Relaxed surfaces of LaTaO4 (P2/c)

Miller indices refer to the conventional cell with roughly a = 5.3 Å, b = 5.7 Å, c = 5.5 Å, beta = 96.7°. A slab's termination, or an adsorbate's site, needn't be the most stable one. Unless it was free, the lattice is the bulk crystal's, which may come from another functional.

A (010) slab (4 La, 16 O and 4 Ta atoms), relaxed in r2SCAN+rVV10:
24
Lattice="5.3109 0 0 -0.6358 5.4307 0 0 0 25.8849" pbc="T T F"
O 1.187 3.077 7.811
O 3.171 5.069 7.811
La -0.159 1.358 8.63
Ta 2.179 4.073 8.99
O 3.547 2.779 9.676
O 0.81 5.367 9.676
O 3.818 0.06 10.491
O 1.175 2.656 10.491
Ta 2.496 1.358 11.16
La -0.477 4.073 11.595
O 1.329 0.577 12.376
O 3.664 2.139 12.376
O 1.011 3.292 13.509
O 3.346 4.854 13.509
La -0.159 1.358 14.29
Ta 2.179 4.073 14.725
O 3.5 2.775 15.394
O 0.857 5.371 15.394
O 3.865 0.064 16.208
O 1.128 2.652 16.208
Ta 2.496 1.358 16.895
La -0.477 4.073 17.255
O 1.504 0.362 18.074
O 3.489 2.353 18.074

A (11-1) slab (8 La, 32 O and 8 Ta atoms), relaxed in r2SCAN+rVV10:
48
Lattice="7.1658 0 0 -3.4649 6.9673 0 0 0 27.7796" pbc="T T F"
O 0.529 4.254 7.766
O 3.182 1.34 8.155
O 4.646 3.773 8.25
O 5.914 0.887 8.64
O -2.135 6.268 8.806
La 0.997 1.723 8.872
Ta -0.78 4.854 8.925
La 2.756 5.373 8.954
Ta 4.508 2.077 9.147
O 0.536 5.758 9.939
O -0.825 3.261 10
O 2.715 3.182 10.091
O 4.353 1.576 11.076
O 0.968 1.361 11.276
O 3.19 5.982 11.314
Ta 2.646 2.611 11.991
O -1.354 5.443 12.077
La 0.931 6.329 12.212
La -0.925 2.957 12.345
O 1.319 3.848 12.42
Ta -2.66 6.718 12.441
O 2.496 0.956 13.122
O 3.98 3.37 13.062
O 6.258 0.76 13.391
O -2.793 6.199 14.389
O -0.516 3.589 14.717
O 0.969 6.003 14.658
Ta 6.125 0.241 15.339
O 2.146 3.111 15.36
La 4.39 4.002 15.435
La 2.534 0.63 15.567
O 4.819 1.516 15.703
Ta 0.819 4.348 15.789
O 0.275 0.977 16.466
O 2.497 5.598 16.504
O -0.888 5.383 16.703
O 0.75 3.778 17.689
O 2.929 1.201 17.841
O 4.29 3.698 17.779
Ta -1.043 4.882 18.633
La 0.709 1.586 18.826
Ta 4.245 2.105 18.855
La 2.468 5.236 18.908
O 5.6 0.691 18.974
O -2.449 6.072 19.14
O -1.182 3.186 19.53
O 0.283 5.62 19.625
O 2.935 2.706 20.013

A (010) slab (6 La, 24 O and 6 Ta atoms), relaxed in r2SCAN+rVV10 with the first 16 atoms held:
36
Lattice="5.3109 0 0 -0.6358 5.4307 0 0 0 31.5721" pbc="T T F"
O 1.306 0.624 12.378
O 3.687 2.091 12.378
O 0.989 3.339 13.507
O 3.369 4.807 13.507
La -0.159 1.358 14.273
Ta 2.179 4.073 14.75
O 3.505 2.751 15.436
O 0.852 5.395 15.436
O 3.823 0.036 16.136
O 1.17 2.68 16.136
Ta 2.496 1.358 16.822
La -0.477 4.073 17.299
O 1.306 0.624 18.065
O 3.687 2.091 18.065
O 0.989 3.339 19.194
O 3.369 4.807 19.194
O 1.179 3.085 7.815
O 3.178 5.061 7.815
La -0.159 1.358 8.631
Ta 2.179 4.073 8.996
O 3.544 2.77 9.682
O 0.813 5.376 9.682
O 3.813 0.048 10.489
O 1.18 2.668 10.489
Ta 2.496 1.358 11.152
La -0.477 4.073 11.605
La -0.159 1.358 19.967
Ta 2.179 4.073 20.42
O 3.495 2.763 21.083
O 0.862 5.383 21.083
O 3.862 0.055 21.89
O 1.131 2.661 21.89
Ta 2.496 1.358 22.576
La -0.477 4.073 22.941
O 1.497 0.37 23.758
O 3.496 2.345 23.758
